Mg6MnAs2 (P-62c)

This crystal was built from Sc6MnAs2 (P-62m; itself a constructed crystal) by replacing Sc by Mg, then rearranging the Mn and As atoms into a pattern of space group P-62c.

Method
The geometry is from PBEsol (VASP, 500 eV cutoff) under symmetry constraints. Single-point runs followed with the hybrid HSE06 (VASP).

Computing times, on virtual CPUs of a shared Intel Xeon server
Method | k-points | One run
PBEsol (VASP) | 5×5×4 | not given
r2SCAN (VASP) | 5×5×4 | not given
mBEEF (VASP) | 5×5×4 | not given
HSE06 (VASP) | 6×6×4 | not given
PBEsol+DMFT (w2dynamics) | 4×6×6 | 11 min on 8 CPUs
One run is the wall time to compute the 18-atom cell from scratch, at fixed geometry with those k-points, plus any analysis of its bands, orbitals and charges, which differs between methods. HSE06 (VASP) takes its exact exchange from every second k-point along each axis. DMFT's k-points and times are for primitive cells, which can have fewer atoms, and one run covers its bands and all the iterations of its loop.

A machine-learned potential finds that this structure, once disturbed, distorts and gains at least 28 meV per atom. The formation energy's elemental references include antiferromagnetic fcc Mn. HSE06 tends to make a metal's bands too wide and its moments too large, so a GGA is often nearer to measurement. Bulk Mg6MnAs2 (P-62c order) was computed with parallel spins. At its relaxed geometry under PBEsol, one antiparallel start ends about 30 meV per magnetic atom lower, so the moment, gap and stability given are not the ground state's.

Structure
data_Mg6MnAs2
_symmetry_space_group_name_H-M 'P-62c'
_symmetry_Int_Tables_number 190
_cell_length_a 7.546
_cell_length_b 7.546
_cell_length_c 7.275
_cell_angle_alpha 90
_cell_angle_beta 90
_cell_angle_gamma 120
loop_
_atom_site_label
_atom_site_fract_x
_atom_site_fract_y
_atom_site_fract_z
Mg1 0 0.3981 0
Mg2 0.2602 0.2689 0.25
As1 0 0 0
Mn1 0.3333 0.6667 0.25
As2 0.6667 0.3333 0.25

Stability
At 0 K, the machine-learned potential MACE-MPA-0 finds it unstable, with imaginary vibration at the zone centre (down to 82i cm⁻¹). In PBEsol another ordering, of space group P-62m, lies 45 meV/atom lower.

Properties
Formation energy (eV/atom): PBEsol gives −0.091
Spin moment per atom (μB): PBEsol gives 0.38, HSE06 gives 0.42
Volume per atom (Å³): PBEsol gives 19.93

It has no band gap in PBEsol, and the states at the Fermi level are mainly Mn d. It has none in HSE06 either. r2SCAN-L in the program VASP has no result, as it failed a test of convergence. Dynamical mean-field theory (PBEsol+DMFT in w2dynamics; U = 6 eV and J = 0.76 eV on Mn d; a static U of 2 eV on As p) describes the paramagnet at 600 K. Such results depend on U and J, and some true Mott insulators stay metals. The paramagnet is a metal whose carriers scatter strongly off the large moments of Mn, so no mass enhancement is given. It has unscreened d moments of up to 3.4 μB.